Relaxed structures from a DFT study of one CO molecule in porous organosilicate glass (SiCOH) with two methyl groups to three Si (modelled as Si27C18O45H54)

They can include metastable forms, forms that only their symmetry keeps from distorting, and reference structures, such as a clean host or a free molecule. Many lattices were held, and may come from another functional. Learned potentials proposed many of the starting structures, and made any amorphous part.

A cell of the film with one added CO (19 C, 54 H, 46 O and 27 Si atoms), relaxed in r2SCAN+rVV10:
146
Lattice="13.1147 -0.3886 -0.0922 -0.3884 13.3201 0.3641 -0.1153 0.3827 12.5071" pbc="T T T"
O 9.856 -0.213 -0.03
C 11.538 3.228 0.088
O 3.12 1.027 0.165
H 11.362 9.822 0.315
C 10.435 10.404 0.289
C 12.275 7.133 0.359
Si 10.813 12.203 0.429
Si 8.372 -0.19 0.633
O 0.843 5.007 0.714
Si 2.031 11.05 0.689
O 8.039 1.324 1.126
H 11.479 2.886 1.127
H 9.8 10.065 1.115
Si 2.278 5.631 1.151
O 11.685 6.996 1.321
O 1.676 9.611 1.306
Si 3.124 0.363 1.631
H 6.384 3.848 1.603
H 8.071 4.395 1.619
H 3.49 3.586 1.748
O 11.572 12.516 1.839
O 1.948 7.04 1.874
O 2.475 12.084 1.857
C 7.311 3.847 2.186
O 4.567 0.606 2.299
C 3.186 4.497 2.276
H 4.499 8.698 2.308
O 8.01 12.14 2.293
H 6.785 9.352 2.397
O 1.993 1.065 2.545
Si 7.867 2.13 2.527
Si 2.072 8.534 2.458
H 4.089 4.97 2.678
H 2.546 4.195 3.112
H 7.128 4.389 3.119
C 3.764 8.851 3.105
O 12.645 10.526 3.18
O 9.28 2.111 3.328
Si 11.846 11.933 3.314
H 8.251 9.259 3.385
C 7.223 9.639 3.357
Si 5.58 0.278 3.515
O 6.784 1.349 3.472
H 3.875 9.878 3.469
O 0.935 8.68 3.613
Si 7.257 11.463 3.568
O 5.751 12.089 3.68
H 4.013 8.169 3.925
Si 1.226 1.08 3.965
H 11.278 6.219 4.038
O 10.476 11.66 4.114
H 6.657 9.148 4.153
O 0.669 2.561 4.299
O -0.407 13.378 4.272
Si 0.219 9.924 4.352
Si 9.868 1.996 4.841
H 9.856 6.968 4.79
O 4.845 0.415 4.939
O 11.286 2.781 4.851
O 8.031 11.862 4.943
C 10.805 6.461 4.995
H 2.775 6.144 5.065
O 10.152 0.443 5.221
O 2.224 0.647 5.152
O 1.329 10.784 5.16
O 12.217 8.937 5.259
Si 12.808 2.729 5.403
Si 9.573 12.168 5.373
H 10.592 5.517 5.504
H 8.52 3.796 5.838
O 0.118 4.649 5.8
Si 3.578 0.232 5.935
H 7.741 2.216 6.041
Si 11.904 7.525 6.01
C 8.704 2.739 6.06
H 3.065 4.717 6.062
C 2.696 5.748 6.084
H 2.429 8.404 6.297
O 0.226 7.196 6.412
Si 0.941 5.754 6.646
H 3.94 9.263 6.638
Si 2.003 10.768 6.641
H 12.732 0.642 6.729
H 3.352 6.33 6.736
O 3.069 11.988 6.726
H 9.911 10.209 6.816
C 12.957 1.696 6.925
C 2.886 9.174 6.921
C 10.034 11.291 6.918
H 9.106 2.675 7.076
H 3.81 2.326 7.213
H 11.086 11.478 7.16
C 3.812 1.256 7.441
H 0.853 2.139 7.435
O 11.192 7.901 7.421
H 12.266 2.049 7.698
O 0.785 11.015 7.699
H 9.427 11.636 7.762
H 4.767 1.018 7.921
H 2.827 8.834 7.96
H 3.013 1.06 8.165
O 0.862 5.403 8.238
H 4.739 10.163 8.893
H 4.649 7.263 9.039
Si 11.512 7.963 9.015
O 12.485 9.218 9.341
Si 0.461 10.77 9.262
O 12.267 6.588 9.433
H 4.35 5.58 9.494
H 4.588 11.807 9.521
H 2.556 3.553 9.611
H 9.395 9.029 9.6
Si 0.479 6.076 9.664
H 9.28 7.266 9.727
C 4.665 10.755 9.81
C 4.519 6.585 9.89
C 9.926 8.128 9.924
O -0.136 12.134 9.902
H 3.969 2.566 10.044
O 1.834 10.37 10.002
O 1.708 7.006 10.162
C 3.126 3.134 10.447
H 5.595 10.627 10.372
H 5.458 6.575 10.453
O 1.366 0.9 10.653
O 0.187 4.872 10.689
Si 3.222 10.254 10.83
H 6.979 0.299 11.045
H 3.529 3.962 11.041
Si 3.124 7.155 10.951
H 10.087 8.197 11.003
O 3.354 8.717 11.341
Si -0.004 12.963 11.283
Si 2.07 2.089 11.522
O 11.661 13.064 11.706
H 9.806 10.567 11.855
H 6.848 11.948 11.93
H 10.974 2.836 11.964
O 3.128 11.242 12.13
Si 0.05 4.308 12.213
O 0.912 2.931 12.277
O 3.068 6.286 12.324
C 6.612 12.958 12.281
O 0.607 12.002 12.44
H 10.82 4.52 12.503
H 5.606 12.937 12.714

A cell of the film with one added CO (19 C, 54 H, 46 O and 27 Si atoms), relaxed in r2SCAN+rVV10:
146
Lattice="13.1147 -0.3886 -0.0922 -0.3884 13.3201 0.3641 -0.1153 0.3827 12.5071" pbc="T T T"
O 9.871 -0.191 -0.039
C 11.545 3.218 0.121
H 10.94 4.129 0.063
O 3.128 1.048 0.167
H 11.373 9.844 0.291
C 10.445 10.424 0.281
Si 10.825 12.222 0.425
Si 8.386 -0.175 0.624
O 0.854 5.006 0.713
Si 2.034 11.053 0.68
C 11.923 7.013 0.958
O 8.05 1.338 1.119
Si 2.287 5.634 1.148
H 9.82 10.082 1.113
H 11.505 2.852 1.153
O 1.703 9.611 1.301
Si 3.132 0.371 1.626
H 6.4 3.861 1.626
H 8.09 4.396 1.625
H 3.502 3.586 1.721
O 2.475 12.094 1.842
O 11.583 12.53 1.837
O 1.961 7.039 1.881
C 7.332 3.854 2.198
O 4.578 0.604 2.291
C 3.203 4.492 2.26
H 4.515 8.694 2.325
H 6.806 9.368 2.343
O 8.031 12.154 2.283
O 2.007 1.073 2.549
Si 7.882 2.132 2.527
Si 2.087 8.535 2.458
H 4.109 4.96 2.659
H 2.569 4.183 3.098
H 7.162 4.396 3.133
C 3.775 8.849 3.116
O 12.664 10.538 3.172
O 9.294 2.1 3.328
H 8.269 9.261 3.335
C 7.241 9.64 3.308
Si 11.859 11.942 3.31
Si 5.595 0.273 3.502
O 6.795 1.348 3.464
H 3.885 9.877 3.48
Si 7.273 11.461 3.546
O 0.942 8.687 3.605
O 5.767 12.085 3.658
H 4.016 8.167 3.939
Si 1.242 1.081 3.971
H 11.288 6.293 3.972
H 6.672 9.136 4.094
O 10.491 11.661 4.108
O 0.694 2.563 4.319
Si 0.233 9.935 4.346
O -0.398 13.387 4.271
Si 9.877 1.982 4.843
H 9.862 6.991 4.762
O 4.861 0.401 4.928
O 11.301 2.756 4.857
C 10.819 6.489 4.941
O 8.042 11.842 4.929
H 2.771 6.115 5.076
O 10.15 0.429 5.227
O 2.241 0.633 5.15
O 1.35 10.79 5.152
O 12.234 8.954 5.259
Si 12.82 2.718 5.419
H 10.622 5.523 5.414
Si 9.58 12.154 5.367
H 8.538 3.791 5.841
O 0.109 4.642 5.822
Si 3.599 0.222 5.93
H 7.747 2.216 6.035
Si 11.908 7.532 5.986
C 8.713 2.732 6.059
H 3.055 4.702 6.094
C 2.689 5.735 6.1
H 2.415 8.402 6.298
O 0.224 7.196 6.399
Si 2.013 10.772 6.638
H 12.757 0.63 6.748
Si 0.933 5.754 6.657
H 3.347 6.324 6.744
H 3.931 9.243 6.661
O 3.092 11.98 6.726
H 9.904 10.186 6.796
C 12.976 1.686 6.94
C 2.872 9.167 6.929
C 10.034 11.266 6.908
H 9.112 2.66 7.077
H 3.834 2.324 7.194
H 11.087 11.443 7.154
C 3.84 1.255 7.429
H 0.873 2.136 7.446
O 11.182 7.889 7.396
H 12.285 2.037 7.716
O 0.792 11.038 7.688
H 9.426 11.608 7.751
H 4.798 1.023 7.906
H 2.795 8.825 7.966
H 3.045 1.062 8.158
O 0.846 5.425 8.252
H 4.736 10.165 8.879
H 4.596 7.27 9.005
Si 11.493 7.976 8.99
Si 0.454 10.78 9.247
O 12.473 9.229 9.301
H 4.277 5.587 9.448
O 12.236 6.605 9.442
H 4.549 11.817 9.474
H 2.557 3.552 9.599
H 9.385 9.072 9.552
Si 0.449 6.093 9.676
H 9.246 7.312 9.691
C 4.648 10.772 9.784
C 4.471 6.585 9.851
C 9.902 8.166 9.886
O -0.143 12.139 9.896
H 3.973 2.568 10.031
O 1.819 10.368 9.995
O 1.669 7.028 10.19
C 3.13 3.136 10.435
H 5.42 6.553 10.396
H 5.579 10.675 10.35
O 1.388 0.889 10.653
O 0.151 4.887 10.697
Si 3.215 10.263 10.814
Si 3.105 7.166 10.944
H 6.992 0.303 11.034
H 3.534 3.966 11.025
H 10.057 8.241 10.965
O 3.356 8.727 11.327
Si 0.003 12.963 11.28
Si 2.077 2.093 11.514
O 11.675 13.083 11.704
H 9.804 10.592 11.852
H 6.857 11.956 11.933
H 10.969 2.841 11.989
O 3.125 11.254 12.111
Si 0.047 4.309 12.219
O 0.912 2.934 12.257
O 3.072 6.3 12.319
C 6.625 12.969 12.276
O 0.602 11.989 12.433
O 12.308 7.72 12.498
H 5.62 12.954 12.711

A cell of the film with one added CO (19 C, 54 H, 46 O and 27 Si atoms), relaxed in r2SCAN+rVV10:
146
Lattice="13.1147 -0.3886 -0.0922 -0.3884 13.3201 0.3641 -0.1153 0.3827 12.5071" pbc="T T T"
O 9.857 -0.264 -0.047
O 3.117 1.023 0.166
C 10.499 10.379 0.341
H 11.428 9.804 0.414
Si 10.835 12.188 0.443
O 0.791 5.06 0.648
Si 2.044 11.053 0.684
H 11.446 2.852 1.015
Si 7.981 13.086 0.974
O 8.053 1.277 1.121
Si 2.227 5.646 1.132
H 9.838 10.061 1.155
O 1.676 9.612 1.287
Si 3.115 0.364 1.633
H 6.446 3.833 1.616
H 8.148 4.329 1.583
H 3.395 3.567 1.69
O 11.577 12.556 1.849
O 1.915 7.042 1.886
O 2.479 12.082 1.861
C 7.386 3.814 2.176
C 3.103 4.469 2.239
O 4.55 0.619 2.313
H 4.473 8.699 2.31
O 7.987 12.073 2.252
O 1.972 1.06 2.537
Si 7.897 2.084 2.523
Si 2.046 8.54 2.452
H 6.753 9.291 2.457
H 4.01 4.917 2.66
H 2.452 4.157 3.063
H 7.241 4.375 3.104
C 3.737 8.855 3.106
O 12.642 10.57 3.194
O 9.305 2.02 3.329
Si 11.839 11.975 3.329
H 8.221 9.231 3.445
C 7.195 9.614 3.403
Si 5.579 0.271 3.509
O 6.788 1.334 3.461
H 3.847 9.885 3.466
O 0.906 8.708 3.602
Si 7.237 11.444 3.553
O 5.733 12.079 3.647
H 3.985 8.177 3.929
Si 1.231 1.095 3.97
H 11.24 6.301 4.019
O 10.461 11.705 4.114
H 6.628 9.16 4.22
O 0.699 2.584 4.313
O -0.422 13.416 4.299
Si 0.215 9.958 4.354
H 9.828 7.024 4.819
O 4.864 0.402 4.944
Si 9.87 1.969 4.856
O 11.295 2.739 4.85
O 8.008 11.886 4.916
H 2.725 6.167 4.966
C 10.784 6.518 4.99
O 2.243 0.647 5.138
O 1.344 10.798 5.157
O 10.124 0.428 5.31
O 12.212 8.982 5.267
Si 12.816 2.739 5.406
Si 9.544 12.163 5.383
H 10.587 5.56 5.481
H 8.498 3.817 5.72
O 0.081 4.677 5.78
Si 3.591 0.237 5.934
H 3.031 4.727 5.938
H 7.74 2.247 6.039
C 8.695 2.782 6.02
C 2.674 5.762 5.983
Si 11.901 7.564 6.007
H 2.426 8.411 6.306
O 0.222 7.224 6.381
Si 0.937 5.779 6.596
H 3.357 6.33 6.62
H 3.942 9.268 6.627
Si 2.01 10.778 6.642
H 9.868 10.137 6.725
O 3.074 11.999 6.741
H 12.744 0.68 6.773
C 12.992 1.733 6.942
C 2.891 9.183 6.922
C 9.976 11.213 6.891
H 9.098 2.799 7.038
H 3.82 2.346 7.188
H 11.02 11.395 7.173
C 3.821 1.278 7.429
H 0.901 2.168 7.421
O 11.207 7.925 7.431
H 12.329 2.114 7.727
O 0.785 11.021 7.692
H 9.342 11.502 7.735
H 4.775 1.046 7.915
H 2.843 8.848 7.963
H 3.02 1.091 8.153
O 0.9 5.434 8.19
H 4.758 10.191 8.887
Si 11.539 7.973 9.022
H 4.687 7.255 9.058
O 10.09 1.37 9.246
C 9.772 0.281 9.306
Si 0.478 10.787 9.26
O 12.295 6.593 9.425
O 12.522 9.22 9.356
H 4.381 5.577 9.523
H 4.639 11.826 9.545
H 2.6 3.543 9.602
Si 0.511 6.079 9.625
H 9.303 7.296 9.741
H 9.456 9.06 9.687
C 4.697 10.767 9.815
C 4.545 6.585 9.913
O -0.13 12.149 9.894
C 9.972 8.134 9.961
O 1.863 10.412 9.991
H 4 2.547 10.057
O 1.732 7.011 10.138
C 3.158 3.127 10.447
H 5.624 10.611 10.373
H 5.477 6.579 10.488
O 1.363 0.921 10.65
O 0.223 4.853 10.624
Si 3.245 10.273 10.826
Si 3.136 7.166 10.948
H 6.964 0.339 11.036
H 3.563 3.956 11.038
H 10.158 8.152 11.038
O 3.361 8.732 11.324
Si 0.008 12.973 11.279
Si 2.082 2.101 11.52
O 11.671 13.06 11.713
H 11 2.816 11.835
H 6.857 11.969 11.836
H 9.899 10.515 11.898
O 3.15 11.25 12.134
Si 0.05 4.321 12.158
C 6.611 12.956 12.239
O 0.94 2.965 12.274
O 3.051 6.314 12.329
H 10.803 4.491 12.386
O 0.629 12.011 12.427
C 11.415 3.59 12.489
H 5.608 12.903 12.677

A cell of the film with one added CO (19 C, 54 H, 46 O and 27 Si atoms), relaxed in r2SCAN+rVV10:
146
Lattice="13.1147 -0.3886 -0.0922 -0.3884 13.3201 0.3641 -0.1153 0.3827 12.5071" pbc="T T T"
O 9.871 -0.274 -0.023
C 11.482 3.147 0.03
O 3.094 1.01 0.159
H 11.405 9.773 0.394
C 10.479 10.358 0.356
Si 10.841 12.164 0.427
O 0.741 4.994 0.698
Si 2.015 11.043 0.704
Si 7.977 13.089 0.951
O 8.054 1.283 1.092
H 11.411 2.791 1.063
Si 2.173 5.605 1.158
H 9.854 10.056 1.205
O 1.623 9.611 1.314
H 6.303 3.76 1.509
H 7.973 4.354 1.459
Si 3.122 0.357 1.628
H 3.346 3.553 1.796
O 11.636 12.521 1.809
O 1.848 7.027 1.853
O 2.445 12.081 1.874
C 7.243 3.811 2.068
H 4.459 8.643 2.152
O 7.93 12.073 2.225
O 4.586 0.584 2.256
C 3.065 4.481 2.306
Si 2.044 8.512 2.435
Si 7.856 2.127 2.465
H 6.706 9.291 2.512
O 2.026 1.079 2.568
H 3.981 4.948 2.684
H 7.066 4.388 2.981
C 3.775 8.786 2.996
H 2.43 4.211 3.156
O 12.7 10.537 3.179
O 9.268 2.183 3.265
Si 11.89 11.938 3.288
O 6.8 1.34 3.435
H 8.211 9.235 3.444
C 7.186 9.622 3.435
H 3.921 9.803 3.378
Si 5.58 0.288 3.496
O 0.974 8.686 3.65
Si 7.236 11.453 3.558
O 5.738 12.086 3.724
H 4.063 8.082 3.784
Si 1.234 1.098 3.974
H 11.321 6.335 3.997
O 10.501 11.657 4.054
O 0.662 2.577 4.285
H 6.648 9.182 4.28
O -0.391 13.387 4.266
Si 0.276 9.954 4.366
Si 9.874 2.043 4.769
O 11.278 2.855 4.789
H 9.896 7.063 4.765
O 4.828 0.482 4.904
O 8.067 11.909 4.882
C 10.842 6.547 4.958
O 10.205 0.488 5.1
H 2.81 6.19 5.103
O 1.401 10.82 5.147
O 2.21 0.675 5.183
O 12.278 8.999 5.296
Si 9.611 12.211 5.302
Si 12.791 2.776 5.366
H 10.623 5.586 5.432
H 8.478 3.775 5.818
O 0.128 4.691 5.752
Si 3.59 0.281 5.933
H 7.758 2.166 6.001
C 8.701 2.722 6.017
Si 11.937 7.576 6.014
H 3.071 4.734 6.067
C 2.708 5.767 6.109
H 2.527 8.44 6.265
O 0.245 7.226 6.429
Si 0.943 5.771 6.637
H 4.028 9.311 6.629
Si 2.074 10.797 6.629
H 12.629 0.706 6.706
O 3.124 12.033 6.724
H 3.354 6.327 6.789
H 9.879 10.299 6.826
C 12.897 1.75 6.897
C 2.971 9.21 6.9
C 10.068 11.376 6.874
H 9.119 2.653 7.027
C 6.256 11.417 7.066
H 11.138 11.509 7.074
H 3.841 2.376 7.203
C 3.837 1.306 7.434
H 0.795 2.154 7.405
O 11.205 7.929 7.423
O 6.436 12.446 7.516
H 12.223 2.137 7.669
O 0.851 11.02 7.685
H 9.513 11.794 7.721
H 4.791 1.063 7.913
H 2.904 8.861 7.935
H 3.036 1.117 8.158
O 0.829 5.377 8.217
Si 11.548 7.976 9.012
H 4.779 10.072 8.986
H 4.64 7.268 9.104
Si 0.524 10.769 9.245
O 12.582 9.186 9.324
O 12.252 6.575 9.433
H 2.551 3.555 9.615
H 4.384 5.578 9.559
Si 0.453 6.041 9.648
H 9.29 7.387 9.734
H 9.508 9.144 9.683
H 4.778 11.691 9.7
C 4.746 10.622 9.932
O -0.111 12.119 9.876
C 4.513 6.589 9.955
C 9.99 8.199 9.954
O 1.904 10.405 9.992
H 3.96 2.568 10.059
O 1.69 6.959 10.151
C 3.113 3.135 10.456
H 5.439 6.611 10.538
H 5.647 10.372 10.5
O 1.348 0.904 10.636
O 0.147 4.834 10.665
Si 3.237 10.213 10.89
H 7.048 0.35 10.966
Si 3.079 7.116 10.985
H 10.179 8.206 11.031
H 3.508 3.961 11.056
Si -0.001 12.949 11.257
O 3.266 8.675 11.413
Si 2.05 2.084 11.518
O 11.649 13.016 11.67
H 6.863 11.977 11.801
H 10.948 2.754 11.889
H 9.832 10.484 11.942
Si -0.006 4.274 12.191
O 3.138 11.212 12.179
C 6.638 12.979 12.179
O 0.892 2.921 12.278
O 2.993 6.229 12.343
H 10.747 4.428 12.445
O 0.619 11.999 12.416
H 5.618 12.966 12.58

A cell of the film with one added CO (19 C, 54 H, 46 O and 27 Si atoms), relaxed in r2SCAN+rVV10:
146
Lattice="13.1147 -0.3886 -0.0922 -0.3884 13.3201 0.3641 -0.1153 0.3827 12.5071" pbc="T T T"
O 9.855 -0.236 -0.04
C 11.58 3.205 0.06
O 3.154 1.029 0.181
C 10.475 10.4 0.317
H 11.398 9.817 0.403
Si 10.826 12.205 0.453
Si 8.376 -0.215 0.633
O 0.848 5.063 0.678
Si 2.061 11.055 0.701
O 8.038 1.3 1.124
H 11.525 2.826 1.087
H 9.794 10.075 1.111
Si 2.285 5.651 1.155
O 1.716 9.611 1.309
Si 3.148 0.364 1.646
H 6.422 3.842 1.634
H 3.46 3.573 1.704
H 8.112 4.377 1.662
O 1.976 7.044 1.913
O 2.514 12.082 1.871
O 11.552 12.541 1.875
C 7.348 3.825 2.217
O 4.58 0.617 2.332
C 3.165 4.472 2.257
O 8.033 12.123 2.299
H 4.504 8.733 2.383
H 6.807 9.334 2.376
O 2 1.055 2.549
Si 7.89 2.098 2.532
Si 2.077 8.544 2.482
H 4.071 4.919 2.679
H 2.515 4.154 3.08
H 7.165 4.352 3.159
C 3.753 8.875 3.167
O 12.646 10.553 3.203
O 9.313 2.058 3.316
C 7.242 9.617 3.339
Si 11.843 11.958 3.346
H 8.273 9.244 3.365
Si 5.604 0.258 3.529
O 6.815 1.322 3.488
H 3.847 9.902 3.537
O 0.916 8.696 3.612
Si 7.267 11.44 3.563
O 5.761 12.068 3.66
Si 1.258 1.072 3.982
H 11.224 6.283 4
H 3.994 8.19 3.987
H 6.68 9.116 4.131
O 10.484 11.676 4.158
O 0.74 2.562 4.346
O -0.406 13.407 4.296
Si 0.208 9.935 4.366
Si 9.886 1.975 4.837
O 11.327 2.714 4.827
H 9.806 6.967 4.823
O 8.024 11.832 4.949
O 4.889 0.381 4.964
H 2.712 6.119 4.978
C 10.774 6.479 4.978
O 2.263 0.597 5.145
O 1.323 10.777 5.186
O 10.107 0.43 5.28
O 12.2 8.945 5.265
Si 12.831 2.696 5.426
Si 9.554 12.155 5.407
H 10.601 5.51 5.458
H 8.605 3.86 5.751
O 0.088 4.624 5.846
Si 3.611 0.195 5.946
H 7.758 2.322 6.009
C 8.74 2.806 6.018
H 3.042 4.713 5.994
C 2.669 5.744 6.006
Si 11.884 7.525 6.001
H 2.386 8.392 6.314
O 0.204 7.186 6.382
Si 0.935 5.755 6.629
H 3.343 6.342 6.624
H 12.75 0.598 6.733
H 3.899 9.207 6.741
Si 2.001 10.762 6.664
O 3.106 11.948 6.728
O 6.418 5.626 6.796
H 9.933 10.179 6.808
C 12.962 1.652 6.942
C 9.995 11.263 6.949
H 9.13 2.767 7.041
C 2.83 9.143 6.97
C 5.894 4.671 7.116
H 3.824 2.291 7.223
H 11.023 11.496 7.247
O 11.186 7.882 7.425
C 3.821 1.221 7.452
H 0.851 2.101 7.468
H 12.255 1.991 7.708
O 0.798 11.066 7.724
H 9.328 11.547 7.77
H 4.77 0.989 7.946
H 2.709 8.793 8.001
H 3.012 1.024 8.165
O 0.917 5.447 8.23
H 4.712 10.211 8.857
H 4.655 7.241 9.029
Si 11.523 7.968 9.014
O 12.477 9.242 9.32
Si 0.46 10.794 9.279
O 12.306 6.611 9.443
H 4.346 5.568 9.518
H 4.541 11.852 9.485
H 2.622 3.539 9.609
Si 0.517 6.095 9.661
H 9.296 7.266 9.74
H 9.424 9.03 9.673
C 4.644 10.802 9.775
C 4.535 6.578 9.893
O -0.134 12.15 9.937
H 4.018 2.529 10.04
C 9.954 8.114 9.953
O 1.82 10.367 10.029
O 1.733 7.026 10.186
H 5.585 10.693 10.32
C 3.188 3.114 10.445
H 5.484 6.568 10.439
O 1.387 0.913 10.679
O 0.219 4.873 10.663
Si 3.231 10.276 10.824
H 6.971 0.242 11.049
H 3.608 3.938 11.032
Si 3.157 7.174 10.964
H 10.141 8.143 11.03
O 3.4 8.74 11.326
Si 0.017 12.979 11.317
Si 2.116 2.099 11.533
O 11.687 13.086 11.749
H 11.03 2.827 11.91
H 9.896 10.55 11.86
H 6.837 11.9 11.967
O 3.147 11.259 12.127
Si 0.087 4.328 12.196
O 0.983 2.974 12.285
O 3.101 6.324 12.347
C 6.607 12.918 12.298
H 10.849 4.491 12.505
O 0.631 12.014 12.468
H 5.603 12.909 12.737

A cell of the film with one added CO (19 C, 54 H, 46 O and 27 Si atoms), relaxed in r2SCAN+rVV10:
146
Lattice="13.1147 -0.3886 -0.0922 -0.3884 13.3201 0.3641 -0.1153 0.3827 12.5071" pbc="T T T"
C 11.55 3.192 0.061
O 3.14 1.025 0.181
O 9.461 13.026 0.336
H 11.438 9.786 0.44
C 10.506 10.357 0.364
Si 10.835 12.169 0.457
O 0.814 5.051 0.684
Si 2.059 11.043 0.695
Si 7.98 13.051 1.003
O 8.034 1.25 1.118
H 11.492 2.832 1.094
Si 2.253 5.639 1.155
H 9.847 10.041 1.18
O 1.7 9.605 1.309
H 8.037 4.321 1.526
Si 3.148 0.354 1.644
H 6.354 3.768 1.597
H 3.419 3.561 1.721
O 1.944 7.037 1.905
O 2.505 12.075 1.863
O 11.575 12.542 1.864
C 7.305 3.788 2.139
O 4.59 0.597 2.314
C 3.135 4.469 2.264
O 8.009 12.073 2.308
H 4.494 8.696 2.357
Si 7.879 2.082 2.504
Si 2.065 8.534 2.477
H 6.778 9.292 2.472
O 2.015 1.049 2.56
H 4.048 4.917 2.671
H 2.492 4.166 3.097
H 7.157 4.357 3.063
C 3.75 8.846 3.147
O 12.65 10.56 3.209
O 9.303 2.085 3.286
Si 11.85 11.967 3.342
C 7.214 9.598 3.427
Si 5.599 0.257 3.531
O 6.816 1.314 3.483
H 8.24 9.214 3.468
H 3.859 9.872 3.517
O 0.916 8.699 3.619
Si 7.256 11.426 3.599
O 5.753 12.061 3.698
Si 1.255 1.087 3.983
H 11.255 6.301 4.02
H 3.989 8.159 3.966
O 10.483 11.696 4.145
H 6.642 9.126 4.231
O 0.729 2.58 4.318
O -0.404 13.415 4.297
Si 0.223 9.948 4.37
Si 9.881 2.009 4.806
O 11.32 2.753 4.794
H 9.834 7.003 4.822
O 4.867 0.41 4.954
H 2.75 6.137 5.026
C 10.795 6.507 4.992
O 8.032 11.848 4.966
O 2.246 0.634 5.167
O 1.351 10.794 5.17
O 10.11 0.466 5.252
O 12.224 8.971 5.287
Si 12.824 2.73 5.393
Si 9.565 12.186 5.401
H 10.608 5.543 5.475
H 8.597 3.894 5.708
O 0.094 4.66 5.802
Si 3.603 0.229 5.953
H 7.75 2.358 5.974
C 8.732 2.842 5.983
H 3.049 4.722 6.04
C 2.679 5.754 6.05
Si 11.901 7.553 6.02
H 2.424 8.405 6.306
O 0.217 7.208 6.41
Si 0.932 5.764 6.633
H 3.945 9.248 6.639
H 12.749 0.642 6.717
O 6.45 5.722 6.741
H 3.339 6.346 6.689
Si 2.022 10.772 6.652
O 3.095 11.985 6.746
C 12.951 1.699 6.918
C 2.892 9.17 6.929
H 9.92 10.237 6.851
C 10.037 11.321 6.95
H 9.12 2.809 7.006
C 5.931 4.753 7.028
H 3.839 2.329 7.221
H 11.088 11.515 7.189
O 11.194 7.912 7.439
C 3.833 1.259 7.454
H 0.835 2.16 7.453
H 12.234 2.039 7.675
O 0.802 11.022 7.706
H 9.429 11.664 7.793
H 4.787 1.024 7.939
H 2.836 8.829 7.967
H 3.031 1.068 8.174
O 0.876 5.416 8.226
H 4.745 10.167 8.881
H 4.658 7.232 9.048
Si 11.529 7.971 9.029
Si 0.481 10.779 9.27
O 12.286 6.596 9.445
O 12.506 9.225 9.351
H 4.334 5.554 9.507
H 4.613 11.807 9.521
H 2.589 3.549 9.624
Si 0.493 6.072 9.658
H 9.296 7.287 9.749
H 9.439 9.051 9.695
C 4.684 10.752 9.803
C 4.523 6.557 9.9
O -0.112 12.142 9.913
H 3.989 2.54 10.044
C 9.96 8.129 9.969
O 1.855 10.374 10.007
O 1.72 6.999 10.169
H 5.618 10.612 10.355
C 3.159 3.121 10.456
H 5.464 6.533 10.458
O 1.367 0.912 10.681
O 0.194 4.856 10.667
Si 3.245 10.253 10.829
H 6.98 0.193 11.047
H 3.579 3.941 11.047
Si 3.135 7.149 10.961
H 10.146 8.146 11.046
O 3.376 8.713 11.332
Si 0.013 12.962 11.301
Si 2.093 2.095 11.54
O 11.671 13.039 11.728
H 11.005 2.801 11.923
H 9.907 10.483 11.923
H 6.84 11.85 11.962
O 3.154 11.235 12.133
Si 0.058 4.314 12.201
O 0.956 2.962 12.296
O 3.067 6.3 12.344
C 6.607 12.867 12.295
O 0.636 11.998 12.448
H 10.815 4.474 12.488
H 5.6 12.857 12.726
